Crystal record: BaGe3O4 (P-62c)

This crystal was modelled from BaSn3O4 (P-62c; itself a constructed crystal) by replacing Sn by Ge.

VASP relaxed the cell in r2SCAN, with PBE PAW potentials (O, Ge_d, Ba_sv_GW), a 520 eV cutoff, Gaussian smearing of 0.02 eV. That geometry also served for the hybrid HSE06 (VASP). A copy was also relaxed with PBEsol (VASP) and the machine-learned potential MACE-MPA-0.

Computing times, on virtual CPUs of a shared Intel Xeon server
Method | k-points | One run
r2SCAN (VASP) | 4×4×4 | 3 min on 6 CPUs
PBEsol (VASP) | 4×4×4 | 4.9 min on 1 CPU
r2SCAN+rVV10 (VASP) | 4×4×4 | 5.5 min on 4 CPUs
TASK (VASP) | 4×4×4 | 13 min on 4 CPUs
DD-PBE0 (VASP) | 2×2×2 | 6.7 min on 6 CPUs
HSE06 (VASP) | 3×3×3 | 18 min on 16 CPUs
MACE-MPA-0 | n/a | under 1 s on 1 CPU
One run is the wall time to compute the 16-atom cell from scratch, at fixed geometry with those k-points, plus any analysis of its bands, orbitals and charges, which differs between methods. One run of DD-PBE0 (VASP) leaves out the run for its permittivity. Semilocal runs correct the energies, forces and stresses of HSE06 (VASP) for a coarse k-mesh, and a single run's time leaves them out.

The HSE06 k-mesh is coarse, which can put its gap about 0.05 eV off.

The crystal is hexagonal (P-62c). Its primitive cell in fractional coordinates:
a, b, c = 7.417, 7.417, 5.704 Å; α, β, γ = 90°, 90°, 120°
O 0.6667 0.3333 0.25
O 0.3333 0.6667 0.75
O 0.3706 0 0
O 0.6294 0.6294 0.5
O 0 0.3706 0
O 0.3706 0 0.5
O 0.6294 0.6294 0
O 0 0.3706 0.5
Ge 0.3521 0.1577 0.25
Ge 0.8056 0.6479 0.25
Ge 0.8423 0.1944 0.25
Ge 0.1577 0.3521 0.75
Ge 0.6479 0.8056 0.75
Ge 0.1944 0.8423 0.75
Ba 0.3333 0.6667 0.25
Ba 0.6667 0.3333 0.75

Ba has 8 O at 2.75 to 2.85 Å; Ge has 3 O at 1.89 to 2.02 Å.

Property | r2SCAN | HSE06 | PBEsol | MACE-MPA-0
Band gap (eV) | 2.52 | 3.07 | 2.06 | n/a
Formation energy (eV/atom) | −1.844 | n/a | −1.776 | −1.775
Volume per atom (Å³) | 16.98 | n/a | 16.46 | 18.71
Mean static permittivity | n/a | n/a | 13.1 | n/a
Bulk modulus (GPa) | 44 | n/a | 44 | 28
Harmonic-mean electron mass (m_e) | 0.531 | 0.509 | 0.511 | n/a

In r2SCAN the gap is direct; the valence edge is mainly O p and Ge s.

At 0 K, PBEsol finds no imaginary vibration at the zone centre.